Relaxed surfaces of Pt4Ni (C2/m)

Miller indices refer to the conventional cell with roughly a = 4.8 Å, b = 13.8 Å, c = 6.7 Å, beta = 90.1°. A slab's termination, or an adsorbate's site, needn't be the most stable one. Unless it was free, the lattice is the bulk crystal's, which may come from another functional.

A (001) slab (6 Ni and 24 Pt atoms), relaxed in r2SCAN:
30
Lattice="4.7705 0 0 2.3852 6.8949 0 0 0 25.2431" pbc="T T F"
Pt 0.806 0 7.117
Pt 3.15 1.377 7.167
Pt 5.587 2.785 7.159
Pt 3.202 4.109 7.159
Pt 5.535 5.518 7.167
Ni 2.398 0 9.302
Pt 4.787 1.408 9.303
Ni 2.392 2.763 9.298
Ni 4.777 4.132 9.298
Pt 2.402 5.487 9.303
Pt 1.635 1.37 11.441
Pt 3.968 2.8 11.435
Pt 1.582 4.095 11.435
Pt 4.02 5.525 11.441
Pt 3.995 0 11.459
Pt 0.816 0 13.784
Pt 3.175 1.37 13.802
Pt 5.613 2.8 13.808
Pt 3.228 4.095 13.808
Pt 5.561 5.525 13.802
Ni 2.413 0 15.941
Pt 4.794 1.408 15.941
Ni 2.418 2.762 15.945
Ni 4.804 4.133 15.945
Pt 2.408 5.487 15.941
Pt 4.005 0 18.126
Pt 1.661 1.377 18.076
Pt 3.994 2.785 18.084
Pt 1.608 4.11 18.084
Pt 4.046 5.518 18.076

A (001) slab with H added as an adsorbate (1 H, 12 Ni and 48 Pt atoms, net moment 0.7 μB), relaxed in r2SCAN with the first 30 atoms held:
61
Lattice="2.3852 6.8949 0 -9.5409 0 0 0 0 25.2431" pbc="T T F"
Pt -8.735 0 5.867
Pt -3.965 0 5.867
Pt -6.391 1.377 5.917
Pt -1.621 1.377 5.917
Pt -3.954 2.785 5.909
Pt 0.817 2.785 5.909
Pt -6.339 4.109 5.909
Pt -1.568 4.109 5.909
Pt -4.006 5.518 5.917
Pt 0.765 5.518 5.917
Ni -7.149 2.763 8.048
Ni -2.378 2.763 8.048
Ni -4.764 4.132 8.048
Ni 0.007 4.132 8.048
Ni -7.143 0 8.052
Ni -2.373 0 8.052
Pt -4.754 1.408 8.053
Pt 0.017 1.408 8.053
Pt -7.139 5.487 8.053
Pt -2.368 5.487 8.053
Pt -5.546 0 10.209
Pt -0.776 0 10.209
Pt -7.906 1.37 10.191
Pt -3.135 1.37 10.191
Pt -5.573 2.8 10.185
Pt -0.803 2.8 10.185
Pt -7.959 4.095 10.185
Pt -3.188 4.095 10.185
Pt -5.521 5.525 10.191
Pt -0.75 5.525 10.191
Pt -8.734 0.001 12.524
Pt -1.572 6.893 12.543
Pt -6.37 1.369 12.558
Pt -1.597 1.376 12.565
Pt -3.929 2.793 12.556
Pt 0.84 2.805 12.562
Pt -6.312 4.092 12.561
Pt -1.546 4.097 12.558
Pt -3.985 5.518 12.562
Pt 0.789 5.527 12.562
Ni -2.353 0.001 14.704
Pt -4.766 1.374 14.707
Pt 0.036 1.405 14.693
Ni -7.121 2.758 14.7
Ni -2.364 2.764 14.716
Ni -4.741 4.12 14.711
Ni 0.027 4.143 14.707
Pt -7.118 5.49 14.692
Pt -2.381 5.516 14.707
Ni -4.725 6.892 14.703
Pt -7.871 1.373 16.828
Pt -3.092 1.379 16.831
Pt -5.533 2.786 16.833
Pt -0.758 2.784 16.832
Pt -7.917 4.109 16.83
Pt -3.143 4.106 16.835
Pt -5.485 5.517 16.828
Pt -0.706 5.513 16.831
Pt -0.754 -0.001 16.879
Pt -5.509 -0.001 17.004
H -3.312 6.889 18.546

A (001) slab with H added as an adsorbate (1 H, 12 Ni and 48 Pt atoms, net moment 0.7 μB), relaxed in r2SCAN with the first 30 atoms held:
61
Lattice="2.3852 6.8949 0 -9.5409 0 0 0 0 25.2431" pbc="T T F"
Pt -8.735 0 5.867
Pt -3.965 0 5.867
Pt -6.391 1.377 5.917
Pt -1.621 1.377 5.917
Pt -3.954 2.785 5.909
Pt 0.817 2.785 5.909
Pt -6.339 4.109 5.909
Pt -1.568 4.109 5.909
Pt -4.006 5.518 5.917
Pt 0.765 5.518 5.917
Ni -7.149 2.763 8.048
Ni -2.378 2.763 8.048
Ni -4.764 4.132 8.048
Ni 0.007 4.132 8.048
Ni -7.143 0 8.052
Ni -2.373 0 8.052
Pt -4.754 1.408 8.053
Pt 0.017 1.408 8.053
Pt -7.139 5.487 8.053
Pt -2.368 5.487 8.053
Pt -5.546 0 10.209
Pt -0.776 0 10.209
Pt -7.906 1.37 10.191
Pt -3.135 1.37 10.191
Pt -5.573 2.8 10.185
Pt -0.803 2.8 10.185
Pt -7.959 4.095 10.185
Pt -3.188 4.095 10.185
Pt -5.521 5.525 10.191
Pt -0.75 5.525 10.191
Pt -6.338 6.891 12.538
Pt -1.567 6.893 12.531
Pt -6.364 1.368 12.555
Pt -1.59 1.368 12.556
Pt -3.923 2.8 12.558
Pt 0.846 2.797 12.561
Pt -6.311 4.094 12.562
Pt -1.538 4.093 12.56
Pt -3.98 5.524 12.552
Pt 0.791 5.522 12.561
Pt -4.737 1.407 14.687
Pt 0.023 1.387 14.702
Ni -7.12 2.765 14.698
Ni -2.345 2.76 14.698
Ni -4.727 4.135 14.698
Ni 0.041 4.127 14.709
Pt -7.137 5.479 14.707
Pt -2.339 5.487 14.694
Ni -4.732 6.889 14.696
Ni 0.038 6.89 14.706
Pt -7.863 1.372 16.823
Pt -3.111 1.39 16.829
Pt -5.53 2.78 16.832
Pt -0.772 2.775 16.837
Pt -3.146 4.111 16.833
Pt -5.465 5.513 16.825
Pt -5.521 0.002 16.879
Pt -0.731 0.027 16.932
Pt -7.895 4.078 16.888
Pt -0.747 5.518 16.869
H 0.84 5.558 17.798

A (001) slab with S added as an adsorbate (12 Ni, 48 Pt and 1 S atoms, net moment 1.7 μB), relaxed in r2SCAN with the first 30 atoms held:
61
Lattice="2.3852 6.8949 0 -9.5409 0 0 0 0 25.2431" pbc="T T F"
Pt -8.735 0 5.867
Pt -3.965 0 5.867
Pt -6.391 1.377 5.917
Pt -1.621 1.377 5.917
Pt -3.954 2.785 5.909
Pt 0.817 2.785 5.909
Pt -6.339 4.109 5.909
Pt -1.568 4.109 5.909
Pt -4.006 5.518 5.917
Pt 0.765 5.518 5.917
Ni -7.149 2.763 8.048
Ni -2.378 2.763 8.048
Ni -4.764 4.132 8.048
Ni 0.007 4.132 8.048
Ni -7.143 0 8.052
Ni -2.373 0 8.052
Pt -4.754 1.408 8.053
Pt 0.017 1.408 8.053
Pt -7.139 5.487 8.053
Pt -2.368 5.487 8.053
Pt -5.546 0 10.209
Pt -0.776 0 10.209
Pt -7.906 1.37 10.191
Pt -3.135 1.37 10.191
Pt -5.573 2.8 10.185
Pt -0.803 2.8 10.185
Pt -7.959 4.095 10.185
Pt -3.188 4.095 10.185
Pt -5.521 5.525 10.191
Pt -0.75 5.525 10.191
Pt -6.363 1.364 12.549
Pt -6.338 6.883 12.546
Pt -1.565 6.89 12.529
Pt -1.585 1.363 12.555
Pt -3.921 2.8 12.556
Pt 0.843 2.78 12.563
Pt -6.311 4.091 12.568
Pt -1.54 4.09 12.56
Pt -3.972 5.523 12.558
Pt 0.79 5.51 12.559
Ni -7.113 0 14.695
Pt -4.74 1.412 14.678
Pt 0.006 1.353 14.725
Ni -7.131 2.788 14.702
Ni -2.338 2.762 14.695
Ni -4.72 4.144 14.695
Ni 0.045 4.118 14.703
Pt -7.16 5.455 14.719
Pt -2.288 5.493 14.709
Ni 0.037 6.886 14.7
Pt -7.845 1.387 16.818
Pt -3.117 1.414 16.822
Pt -5.526 2.79 16.818
Pt -0.778 2.789 16.831
Pt -3.16 4.119 16.826
Pt -5.444 5.53 16.821
Pt -5.523 0.019 16.875
Pt -0.799 5.528 16.932
Pt -0.703 0.068 16.988
Pt -7.867 4.085 16.965
S 0.83 5.517 18.54

A (001) slab with S added as an adsorbate (12 Ni, 48 Pt and 1 S atoms, net moment 1.9 μB), relaxed in r2SCAN with the first 30 atoms held:
61
Lattice="2.3852 6.8949 0 -9.5409 0 0 0 0 25.2431" pbc="T T F"
Pt -8.735 0 5.867
Pt -3.965 0 5.867
Pt -6.391 1.377 5.917
Pt -1.621 1.377 5.917
Pt -3.954 2.785 5.909
Pt 0.817 2.785 5.909
Pt -6.339 4.109 5.909
Pt -1.568 4.109 5.909
Pt -4.006 5.518 5.917
Pt 0.765 5.518 5.917
Ni -7.149 2.763 8.048
Ni -2.378 2.763 8.048
Ni -4.764 4.132 8.048
Ni 0.007 4.132 8.048
Ni -7.143 0 8.052
Ni -2.373 0 8.052
Pt -4.754 1.408 8.053
Pt 0.017 1.408 8.053
Pt -7.139 5.487 8.053
Pt -2.368 5.487 8.053
Pt -5.546 0 10.209
Pt -0.776 0 10.209
Pt -7.906 1.37 10.191
Pt -3.135 1.37 10.191
Pt -5.573 2.8 10.185
Pt -0.803 2.8 10.185
Pt -7.959 4.095 10.185
Pt -3.188 4.095 10.185
Pt -5.521 5.525 10.191
Pt -0.75 5.525 10.191
Pt -8.719 -0.001 12.545
Pt -6.36 1.371 12.547
Pt -3.975 5.514 12.55
Pt -1.554 6.894 12.547
Pt -1.581 1.375 12.566
Pt -3.922 2.788 12.556
Pt 0.843 2.804 12.561
Pt -6.308 4.092 12.555
Pt -1.541 4.103 12.561
Pt 0.806 5.53 12.563
Ni -2.35 0.001 14.698
Pt -4.768 1.39 14.701
Pt 0.078 1.419 14.715
Ni -7.159 2.743 14.7
Ni -2.365 2.764 14.7
Ni -4.777 4.135 14.704
Ni 0.026 4.142 14.695
Pt -7.075 5.468 14.716
Pt -2.383 5.508 14.7
Ni -4.766 6.891 14.67
Pt -3.131 1.387 16.83
Pt -5.576 2.802 16.815
Pt -0.82 2.788 16.831
Pt -7.981 4.106 16.832
Pt -3.183 4.093 16.821
Pt -0.748 5.506 16.831
Pt -5.5 0.002 16.945
Pt 1.543 6.891 16.868
Pt -7.987 1.407 16.986
Pt -5.594 5.487 16.984
S -7.094 0.002 18.56
